Relaxed structures from a DFT study of the 180° domain wall on (10-10) in wurtzite Ga0.565Sc0.435N

They can include metastable forms and reference structures, such as a clean host or a free molecule. Learned potentials proposed many of the starting structures, and made any amorphous part.

The alloy with the wall at one place (Ga61N108Sc47), relaxed in r2SCAN+rVV10:
216
Lattice="10.2905 0 0 0 10.0409 0 -0.0781 1.6822 26.1456" pbc="T T T"
N 2.799 2.457 0.834
N 2.606 9.008 0.883
N 8.063 9.086 0.91
Ga 4.787 2.4 1.007
N 7.942 2.522 0.993
Ga 9.937 2.499 1.046
N 7.91 5.684 0.979
Sc 4.921 5.784 1.04
Ga 4.708 9.101 1.015
Sc 10.17 9.053 0.953
Ga 9.95 5.722 1.07
N 2.843 5.876 1.064
N 5.235 0.72 1.866
Sc 7.377 0.726 1.854
N 0.203 0.841 1.892
Sc 2.308 0.768 1.88
Sc 2.262 4.112 1.909
N 5.385 3.971 2.011
N 0.177 4.113 1.99
Ga 7.351 4.087 1.95
Ga 2.192 7.423 1.978
Sc 7.495 7.455 1.99
N 5.405 7.575 1.989
N 0.199 7.293 2.085
N 7.929 4.233 3.819
Ga 4.789 7.448 3.848
N 2.839 7.554 3.823
N 7.841 0.643 3.923
N 2.739 0.681 3.917
Sc 4.861 0.706 3.907
Sc 9.956 0.698 3.891
N 2.885 4.08 3.859
Ga 4.822 4.096 3.892
Ga 9.878 4.161 3.872
Ga 9.935 7.348 3.991
N 8.001 7.393 4.021
N 0.105 2.511 4.81
Sc 2.296 5.778 4.82
N 5.349 5.78 4.823
N 5.444 8.974 4.798
Ga 2.2 9.1 4.844
Sc 2.223 2.43 4.864
N 5.321 2.503 4.881
Sc 7.445 2.493 4.867
N 0.21 5.709 4.891
Ga 7.336 5.784 4.871
N 0.243 8.98 4.9
Ga 7.378 9.004 4.877
N 2.813 9.193 6.698
N 8.013 2.568 6.849
N 2.885 5.648 6.789
Ga 4.82 5.729 6.773
N 7.931 5.738 6.76
Ga 9.892 5.774 6.764
N 7.908 8.941 6.771
Ga 9.887 8.978 6.761
Sc 4.906 9.069 6.762
N 2.557 2.394 6.932
Sc 4.743 2.483 6.862
Sc 10.097 2.493 6.876
N 0.234 7.39 7.642
N 5.486 0.764 7.676
Sc 7.553 0.756 7.727
Ga 7.332 7.322 7.749
Sc 2.302 7.432 7.695
N 0.091 0.57 7.794
Ga 2.112 0.64 7.751
Ga 2.177 4.151 7.786
N 5.449 4.21 7.78
Ga 7.383 4.152 7.775
N 5.341 7.307 7.802
N 0.237 4.287 7.863
Sc 4.872 0.68 9.614
N 2.883 4.121 9.564
Ga 4.81 4.18 9.607
N 7.957 7.283 9.608
N 2.762 10.629 9.592
Ga 9.884 0.747 9.711
N 7.932 4.122 9.67
Ga 9.891 4.136 9.705
Ga 4.767 7.4 9.677
Sc 10.022 7.362 9.663
N 2.751 7.517 9.711
N 7.911 0.841 9.764
N 0.162 2.431 10.513
Sc 2.247 2.396 10.5
N 5.36 2.524 10.455
Ga 7.323 2.501 10.583
Ga 7.311 5.725 10.609
N 5.449 8.973 10.569
Sc 2.337 5.753 10.699
N 5.312 5.779 10.659
Ga 2.14 9.114 10.65
Sc 7.508 9.063 10.659
N 0.111 9.171 10.734
N 0.26 5.657 10.752
Sc 9.883 2.444 12.545
N 2.766 2.463 12.495
Sc 4.893 2.505 12.464
N 7.767 2.465 12.53
N 7.962 5.665 12.458
Sc 4.833 9.041 12.539
N 2.734 9.051 12.506
Ga 9.911 5.744 12.585
Ga 4.789 5.819 12.587
N 2.843 5.865 12.696
Ga 9.898 9.143 12.658
N 7.92 9.206 12.709
Ga 7.342 4.133 13.487
N 5.389 4.218 13.463
Ga 2.138 7.474 13.505
Sc 2.263 10.797 13.549
N 5.331 10.817 13.489
Ga 7.308 10.865 13.526
Sc 2.223 4.124 13.608
N 0.137 4.171 13.605
N 0.136 7.438 13.56
N 5.43 7.354 13.551
Sc 7.485 7.36 13.578
N 0.178 10.749 13.581
N 2.789 7.537 15.336
N 7.872 4.154 15.437
Ga 4.754 7.481 15.359
Ga 9.872 10.855 15.431
N 7.903 10.966 15.399
Sc 4.901 4.096 15.468
Ga 9.877 4.17 15.479
Ga 9.947 7.381 15.533
Sc 4.889 10.856 15.514
N 2.843 4.004 15.58
N 8.01 7.275 15.575
N 2.806 10.913 15.569
N 0.161 2.467 16.292
N 5.393 9.04 16.277
Ga 7.424 2.511 16.418
Ga 7.254 5.748 16.427
N 0.294 5.763 16.41
N 5.194 5.897 16.371
Sc 7.537 9.113 16.392
Sc 2.199 9.171 16.431
Ga 2.167 2.451 16.477
Sc 2.423 5.799 16.454
N 0.033 9.157 16.453
N 5.48 2.484 16.582
Sc 5.201 9.082 18.34
Sc 0.048 2.419 18.381
N 7.632 2.473 18.404
N 7.296 5.65 18.352
Sc 5.194 5.676 18.443
Ga 0.369 5.79 18.381
N 7.297 9.073 18.414
N 2.188 2.419 18.462
Ga 5.517 2.429 18.489
Ga 0.303 9.083 18.467
N 2.366 9.088 18.537
N 2.414 5.733 18.576
N 10.043 7.41 19.234
Ga 8.009 4.164 19.314
N 9.957 4.258 19.284
Sc 7.947 7.363 19.302
N 4.814 10.879 19.286
Ga 2.859 3.983 19.438
N 4.817 7.405 19.444
N 10.021 10.64 19.448
Sc 7.93 10.709 19.429
Ga 2.838 10.85 19.355
N 4.814 3.902 19.495
Ga 2.853 7.418 19.504
N 7.432 4.194 21.213
N 2.302 4.033 21.317
Sc 0.221 4.095 21.284
Ga 5.445 4.075 21.322
Sc 0.161 7.441 21.323
Ga 0.339 10.777 21.318
N 2.355 10.83 21.298
Sc 5.24 10.808 21.321
N 2.276 7.418 21.37
Sc 5.444 7.415 21.373
N 7.592 7.441 21.405
N 7.304 10.69 21.392
N 9.914 2.333 22.168
N 4.785 5.648 22.191
Ga 2.85 5.699 22.217
Ga 2.824 9.121 22.232
Sc 7.838 2.417 22.296
Ga 2.925 2.456 22.3
Ga 8.022 5.736 22.3
N 4.744 9.099 22.295
Ga 8.032 9.152 22.317
N 10.001 9.203 22.315
N 4.932 2.516 22.433
N 9.971 5.742 22.433
N 2.283 2.425 24.145
N 2.305 5.64 24.105
N 7.395 5.671 24.142
N 2.27 9.239 24.087
Sc 0.203 2.459 24.176
Sc 5.307 5.699 24.196
Ga 0.32 9.153 24.157
Sc 5.348 9.174 24.25
N 7.447 9.189 24.186
Ga 0.337 5.725 24.26
Ga 5.466 2.428 24.352
N 7.446 2.439 24.377
N 10.021 10.719 25.048
Ga 2.872 4.036 25.055
N 4.763 7.436 25.149
Sc 8.056 7.41 25.079
Sc 2.6 7.468 25.143
Ga 2.797 10.827 25.062
Ga 8.049 10.778 25.123
N 4.849 4.002 25.229
Ga 7.98 4.145 25.18
N 9.973 4.204 25.238
N -0.048 7.458 25.208
N 4.761 10.896 25.231
